Relaxed structures from a DFT study of Ti at the Σ5 (310)[001] symmetric tilt grain boundary in fcc Al

They can include metastable forms and reference structures, such as a clean host or a free molecule. Learned potentials proposed many of the starting structures, and made any amorphous part.

A bicrystal and its third vector (Al175Ti), relaxed in r2SCAN:
176
Lattice="7.9893 6.3161 -0.007 -7.9893 6.3161 -0.0072 0.0002 -0.0322 28.5515" pbc="T T T"
Al -0.988 0.886 0.024
Al -2.987 2.937 0.011
Al 1.009 2.944 0
Al -4.991 7.203 0.025
Al -0.984 7.203 0.033
Al 3.003 7.202 0.017
Al -2.987 9.26 0.003
Al 1.006 9.261 0
Al -2.987 5.418 1.288
Al 1.013 5.412 1.292
Al 5.002 5.414 1.295
Al 1.002 11.728 1.292
Al -0.988 3.472 1.789
Al 3.006 3.472 1.788
Al -0.991 9.788 1.788
Al 3.003 9.788 1.782
Al 1.007 1.576 2.363
Al -2.987 7.892 2.372
Al 1.008 7.892 2.363
Al 5.002 7.892 2.368
Al -4.984 6.026 3.03
Al -0.991 6.026 3.03
Al 3.006 6.025 3.033
Al 6.999 6.025 3.04
Al -2.987 4.092 3.702
Al 1.009 4.092 3.714
Al 5.002 4.089 3.719
Al 1.006 10.408 3.714
Al -0.987 2.212 4.289
Al -4.988 8.524 4.282
Al -0.987 8.524 4.289
Al 3.002 8.528 4.282
Al -6.981 6.634 4.923
Al -2.987 6.63 4.922
Al 1.007 6.634 4.93
Al 5.002 6.636 4.93
Al -4.983 4.737 5.553
Al -0.991 4.737 5.553
Al 3.004 4.738 5.561
Al -0.989 11.054 5.561
Al -2.987 2.839 6.187
Al 1.017 2.836 6.211
Al -2.987 9.151 6.201
Al 0.999 9.152 6.211
Al -0.988 0.947 6.822
Al -4.977 7.248 6.817
Al -0.997 7.248 6.825
Al 3.003 7.263 6.815
Al -2.987 5.355 7.442
Al 1.009 5.363 7.459
Al 5.002 5.373 7.459
Al 1.007 11.679 7.459
Al -0.996 3.478 8.083
Al 3.017 3.462 8.09
Al -1.002 9.778 8.09
Al 3.011 9.794 8.077
Al 1.009 1.564 8.738
Al -2.987 7.858 8.736
Al 1.006 7.88 8.739
Al 5.003 7.895 8.707
Al 3.013 5.996 9.334
Al 6.992 5.996 9.341
Al -4.971 5.985 9.381
Al -1.002 5.985 9.381
Al -2.987 4.118 10.005
Al 1.014 4.103 9.999
Al 5.003 4.105 9.991
Al 1.002 10.419 9.999
Al -1.006 2.213 10.579
Al -4.966 8.501 10.566
Al -1.008 8.501 10.573
Al 3.022 8.529 10.572
Al -7.02 6.589 11.247
Al 5.003 6.593 11.221
Ti -2.987 6.6 11.253
Al 1.046 6.589 11.254
Al -4.975 4.737 11.91
Al -0.998 4.738 11.91
Al 3.038 4.705 11.906
Al -1.022 11.021 11.907
Al -2.987 2.821 12.482
Al 0.992 2.816 12.487
Al -2.987 9.099 12.498
Al 1.023 9.132 12.487
Al -1.033 0.869 12.997
Al -5.004 7.22 12.972
Al -0.97 7.22 12.979
Al 3.049 7.185 12.99
Al -2.987 5.476 13.995
Al 1.01 5.423 14.114
Al 1.005 11.739 14.114
Al -1.012 3.354 14.289
Al 2.985 3.355 14.286
Al 5.003 5.383 14.289
Al -0.969 9.671 14.287
Al 3.028 9.671 14.282
Al -4.987 7.134 15.545
Al -0.973 0.826 15.56
Al -0.986 7.134 15.552
Al 2.989 7.142 15.553
Al -2.987 9.077 16.044
Al -2.987 2.758 16.086
Al 0.999 2.78 16.061
Al 1.017 9.096 16.061
Al -4.982 4.668 16.664
Al -0.991 4.668 16.664
Al 3.012 4.669 16.656
Al -0.996 10.985 16.656
Al -6.977 6.531 17.293
Al -2.987 6.533 17.311
Al 1.004 6.532 17.301
Al 5.003 6.538 17.301
Al -0.987 2.142 18
Al -4.982 8.463 17.973
Al -0.991 8.464 17.98
Al 3.003 8.458 17.993
Al -2.987 4.031 18.57
Al 1.009 4.033 18.557
Al 5.003 4.033 18.564
Al 1.007 10.349 18.557
Al -4.986 5.924 19.223
Al -0.987 5.924 19.223
Al 3.007 5.925 19.211
Al 6.998 5.925 19.218
Al 1.009 1.506 19.834
Al -2.987 7.821 19.833
Al 1.007 7.822 19.834
Al 5.003 7.825 19.842
Al -0.988 3.406 20.484
Al 3.005 3.403 20.475
Al -0.989 9.72 20.475
Al 3.004 9.723 20.477
Al -2.987 5.304 21.108
Al 1.006 5.303 21.096
Al 5.003 5.304 21.101
Al 1.01 11.619 21.096
Al -0.989 0.883 21.747
Al -4.984 7.202 21.732
Al -0.989 7.202 21.739
Al 3.005 7.199 21.74
Al -2.987 2.782 22.369
Al 1.009 2.781 22.36
Al -2.987 9.098 22.357
Al 1.006 9.097 22.36
Al -4.985 4.681 23.006
Al -0.989 4.681 23.006
Al 3.006 4.686 22.996
Al -0.99 11.002 22.996
Al -6.981 6.581 23.617
Al -2.987 6.579 23.623
Al 1.007 6.581 23.624
Al 5.003 6.58 23.626
Al -0.99 2.154 24.285
Al -4.984 8.471 24.267
Al -0.989 8.471 24.275
Al 3.005 8.47 24.278
Al 1.008 4.042 24.846
Al 1.007 10.358 24.846
Al -2.987 4.036 24.854
Al 5.002 4.041 24.85
Al -4.985 5.97 25.532
Al -0.989 5.97 25.532
Al 3.006 5.972 25.528
Al 6.999 5.972 25.535
Al 1.009 1.521 26.189
Al -2.987 7.837 26.187
Al 1.007 7.837 26.189
Al 5.002 7.837 26.192
Al -0.989 3.42 26.779
Al 3.006 3.423 26.769
Al -0.99 9.739 26.769
Al 3.005 9.736 26.772
Al -2.987 5.364 27.276
Al 1.006 5.363 27.273
Al 5.002 5.366 27.279
Al 1.01 11.679 27.273
